Crystal record: ScHfN2 (R-3m)

ScHfN2 was modelled from ScTiN2 (R-3m; itself a constructed crystal) by replacing Ti by Hf.

Our DFT code relaxed the cell in r2SCAN, with our DFT code's soft PAW datasets, plane waves to 500 eV, Gaussian smearing of 0.1 eV. A copy was also relaxed with the hybrid HSE06 (our DFT code).

Computing times, on virtual CPUs of a shared Intel Xeon server
Method | k-points | One run
r2SCAN (our DFT code) | 14×14×14 | 1.9 min on 1 CPU
LAK (VASP) | 14×14×14 | not given
HSE06 (our DFT code) | 11×11×11 | 61 s on 6 CPUs
RPA@r2SCAN (VASP) | n/a | not given
One run is the wall time to compute the 4-atom cell from scratch, at fixed geometry with those k-points, plus any analysis of its bands, orbitals and charges, which differs between methods. The RPA's time for a cell covers about twenty starts of its program, on the primitive cell and several k-meshes, which count as one run.

The plasma energy is the unscreened one, from the bands' slopes on the Fermi surface, which was sampled on a fine grid of its own, and not on the k-mesh. It is not the plasmon's energy, which is shifted by transitions between bands. Among metals that have been measured, Drude fits to optical data mostly come within 10% of such values for simple and noble metals. They are up to about 40% lower for transition metals and their compounds, and lower still for strongly correlated ones. The mean over directions is a root mean square. Spin-orbit coupling can matter with Hf: in tests on metals with 5d elements, it lowered the plasma energy by 5% typically and 17% at most. The resistivity is only the part that phonons cause in a perfect, ordered crystal, by the Boltzmann equation with harmonic phonons and no thermal expansion. In tests, half of 74 compounds measured 1.1 to 2 times r2SCAN's value, or 1.2 to 2.1 times PBEsol's, in part from their defects. A quarter measured more, carbides often several times as much, and a few about a third less than was computed. Spin-orbit coupling is left out, and can matter with Hf: in tests with Ta, W, Re, Ir and Pt, leaving it out put the resistivity 4 to 36% low. The mean over directions is the inverse of the mean conductivity, and is near a polycrystal's value. HSE06 tends to make a metal's bands too wide and its moments too large, so a GGA is often nearer to measurement.

Property | Method and value
Formation energy (eV/atom) | r2SCAN gives −2.120, HSE06 gives −1.997
Volume per atom (Å³) | r2SCAN gives 11.47, HSE06 gives 11.41
Resistivity from phonons at 300 K (mean over directions), in μΩ cm | r2SCAN gives 10.9
Drude plasma energy (mean over directions), in eV | r2SCAN gives 6.77

It has no band gap in r2SCAN, and the states at the Fermi level are mainly Hf d and Sc d. It has none in HSE06 either.

At 0 K, r2SCAN finds no imaginary vibration in a supercell of 500 atoms. The RPA's numerical error is about 5 meV per atom in a crystal with a clear gap and 15 in one without, or at times three times that, so it doesn't resolve smaller differences. In RPA@r2SCAN (VASP), at the r2SCAN geometry, this crystal's formation energy from the elements is −1.985 eV/atom.

The crystal is trigonal (R-3m). Its primitive cell in extended XYZ format, in Å:
4
Lattice="3.1885 0 0 -1.5943 -2.7613 0 0 1.8409 -5.2095" pbc="T T T"
N 1.594 -0.92 -1.328
N 0 0 -3.881
Sc 0 0 0
Hf 1.594 0.92 -2.605